Relaxed structures: R-3 CrGeTe3(0001) on P63mc InN(10-10)

1 cell of CrGeTe3(0001) on 2 of InN(10-10), with [11-20] along [1-21-3]; the film is strained by +3.0% and −3.9% in the plane and +0.5% along its normal. The learned potential PET-MAD placed the film on the substrate, for up to three pairs of terminations. DFT then relaxed up to 6 Å on each side of the interface, with the rest of the substrate held and the rest of the film rigid, and the same atoms of each slab alone.

The interface (8 Cr, 8 Ge, 32 In, 32 N and 24 Te atoms), relaxed in r2SCAN+rVV10:
104
Lattice="3.5404 5.723 0 -3.5404 5.723 0 0 0 64" pbc="T T F"
N -1.771 3.538 7.198
N 1.769 3.538 7.198
In -1.772 5.551 7.487
In 1.768 5.551 7.487
In 0 2.881 8.129
In 0 8.604 8.129
N -0.002 0.724 8.213
N -0.002 6.447 8.213
N -0.001 3.559 10.246
N -0.001 9.282 10.246
In -0.001 5.714 10.314
In -0.001 11.437 10.314
In -1.771 2.888 11.263
In 1.77 2.888 11.263
N -1.772 6.438 11.274
N 1.769 6.438 11.274
N -1.77 3.566 13.319
N 1.77 3.566 13.319
In -1.77 5.734 13.319
In 1.77 5.734 13.319
N 0 0.705 14.341
In 0 2.872 14.341
N 0 6.428 14.341
In 0 8.595 14.341
In 0 0.011 16.385
N 0 3.566 16.385
In 0 5.734 16.385
N 0 9.289 16.385
In -1.77 2.872 17.407
In 1.77 2.872 17.407
N -1.77 6.428 17.407
N 1.77 6.428 17.407
N -1.77 3.566 19.451
N 1.77 3.566 19.451
In -1.77 5.734 19.451
In 1.77 5.734 19.451
N 0 0.705 20.473
In 0 2.872 20.473
N 0 6.428 20.473
In 0 8.595 20.473
In 0 0.011 22.517
N 0 3.566 22.517
In 0 5.734 22.517
N 0 9.289 22.517
In -1.77 2.872 23.539
In 1.77 2.872 23.539
N -1.77 6.428 23.539
N 1.77 6.428 23.539
N -1.776 3.576 25.587
N 1.763 3.573 25.584
In -1.765 5.748 25.597
In 1.775 5.745 25.592
N 0.003 0.703 26.61
In -0.008 2.863 26.575
N 0.009 6.426 26.61
In -0.007 8.585 26.571
N -0.039 9.307 28.647
In 0.005 0.026 28.708
N -0.005 3.592 28.653
In 0.036 5.754 28.708
In -1.794 8.428 29.473
In 1.748 8.523 29.499
N -1.747 6.366 29.658
N 1.801 6.454 29.68
Te 0.328 6.013 32.393
Te 0.783 9.628 32.427
Te 0.746 2.475 32.485
Ge 2.897 6.035 32.831
Cr -0.594 4.155 34.213
Cr -0.576 7.921 34.162
Ge 2.958 6.032 35.242
Te 1.636 3.92 35.878
Te -1.601 6.06 35.906
Te 1.601 8.123 35.886
Te 0.245 2.203 39.367
Te 0.64 5.844 39.367
Te 0.604 10.066 39.367
Ge -0.684 7.945 39.904
Cr -0.684 4.13 41.079
Cr 2.857 6.037 41.123
Ge -0.684 7.945 42.298
Te 1.533 4.324 42.836
Te -1.971 5.824 42.836
Te 1.928 7.965 42.836
Te 0.64 2.029 46.331
Te 0.604 6.251 46.331
Te 0.245 9.833 46.331
Ge -0.684 4.13 46.869
Cr 2.857 6.037 48.044
Cr -0.684 7.945 48.088
Ge -0.684 4.13 49.263
Te 1.928 4.149 49.8
Te -2.008 6.231 49.8
Te 1.569 7.732 49.8
Te 0.604 2.435 53.296
Te 0.245 6.018 53.296
Te 0.64 9.659 53.296
Ge 2.857 6.037 53.833
Cr -0.684 7.945 55.009
Cr -0.684 4.13 55.053
Ge 2.857 6.037 56.228
Te 1.569 3.917 56.765
Te -1.612 6.057 56.765
Te 1.533 8.139 56.765

The strained slab of R-3 CrGeTe3(0001) alone (8 Cr, 8 Ge and 24 Te atoms), relaxed in r2SCAN+rVV10:
40
Lattice="3.5404 5.723 0 -3.5404 5.723 0 0 0 38.4" pbc="T T F"
Te 0.727 2.441 7.018
Te 0.382 6.026 7.013
Te 0.74 9.632 7.017
Ge 2.936 6.032 7.572
Cr -0.605 7.935 8.74
Cr -0.606 4.131 8.759
Ge 2.934 6.034 9.95
Te 1.607 3.898 10.483
Te -1.59 6.044 10.489
Te 1.586 8.157 10.485
Te 0.316 2.199 13.983
Te 0.712 5.84 13.983
Te 0.675 10.062 13.983
Ge -0.613 7.941 14.52
Cr -0.613 4.126 15.696
Cr 2.928 6.034 15.74
Ge -0.613 7.941 16.915
Te 1.604 4.32 17.452
Te -1.9 5.821 17.452
Te 1.999 7.961 17.452
Te 0.712 2.025 20.948
Te 0.675 6.247 20.948
Te 0.316 9.83 20.948
Ge -0.613 4.126 21.485
Cr 2.928 6.034 22.66
Cr -0.613 7.941 22.704
Ge -0.613 4.126 23.88
Te 1.999 4.146 24.417
Te -1.937 6.227 24.417
Te 1.64 7.728 24.417
Te 0.675 2.432 27.913
Te 0.316 6.014 27.913
Te 0.712 9.655 27.913
Ge 2.928 6.034 28.45
Cr -0.613 7.941 29.625
Cr -0.613 4.126 29.669
Ge 2.928 6.034 30.844
Te 1.64 3.913 31.382
Te -1.541 6.053 31.382
Te 1.604 8.135 31.382
